Relaxed crystal structures

Pt2ThO6 (P-31m), relaxed in r2SCAN:
{"group": "P-31m", "cell": {"a": 5.273, "c": 4.93}, "sites": [["Th", "1a", 0, 0, 0], ["Pt", "2d", "1/3", "2/3", 0.5], ["O", "6k", 0.3537, 0, 0.2829]]}

MgAs2O6 (P-31m), relaxed in PBEsol:
{"group": "P-31m", "cell": {"a": 4.789, "c": 4.56}, "sites": [["Mg", "1a", 0, 0, 0], ["As", "2d", "1/3", "2/3", 0.5], ["O", "6k", 0.3633, 0, 0.276]]}

Rh2WO6 (P-31m), relaxed in PBEsol:
{"group": "P-31m", "cell": {"a": 5.024, "c": 4.237}, "sites": [["W", "1a", 0, 0, 0], ["Rh", "2d", "1/3", "2/3", 0.5], ["O", "6k", 0.3252, 0, 0.248]]}

Mn2HfO6 (P-31m), relaxed in r2SCAN:
{"group": "P-31m", "cell": {"a": 4.841, "c": 4.534}, "sites": [["Hf", "1a", 0, 0, 0], ["Mn", "2d", "1/3", "2/3", 0.5], ["O", "6k", 0.3506, 0, 0.2717]]}

Mn2SnO6 (P-31m), relaxed in r2SCAN:
{"group": "P-31m", "cell": {"a": 4.846, "c": 4.431}, "sites": [["Sn", "1a", 0, 0, 0], ["Mn", "2d", "1/3", "2/3", 0.5], ["O", "6k", 0.3532, 0, 0.2672]]}

Mn2GeO6 (P-31m), relaxed in r2SCAN:
{"group": "P-31m", "cell": {"a": 4.715, "c": 4.207}, "sites": [["Ge", "1a", 0, 0, 0], ["Mn", "2d", "1/3", "2/3", 0.5], ["O", "6k", 0.3365, 0, 0.2532]]}

Mn2SnO6 (P42/mnm), relaxed in r2SCAN:
{"group": "P4_2/mnm", "cell": {"a": 4.516, "c": 8.946}, "sites": [["Sn", "2a", 0, 0, 0], ["Mn", "4e", 0, 0, 0.333], ["O", "4f", 0.3194, 0.3194, 0], ["O", "8j", 0.2986, 0.2986, 0.3237]]}

Mn2SnO6 (Pbcn), relaxed in r2SCAN:
{"group": "Pbcn", "cell": {"a": 13.309, "b": 5.451, "c": 4.92}, "sites": [["Sn", "4c", 0, 0.1774, 0.25], ["Mn", "8d", 0.1726, 0.3559, 0.7769], ["O", "8d", 0.0953, 0.4055, 0.4588], ["O", "8d", 0.0837, 0.1195, 0.9134], ["O", "8d", 0.2555, 0.1212, 0.6079]]}
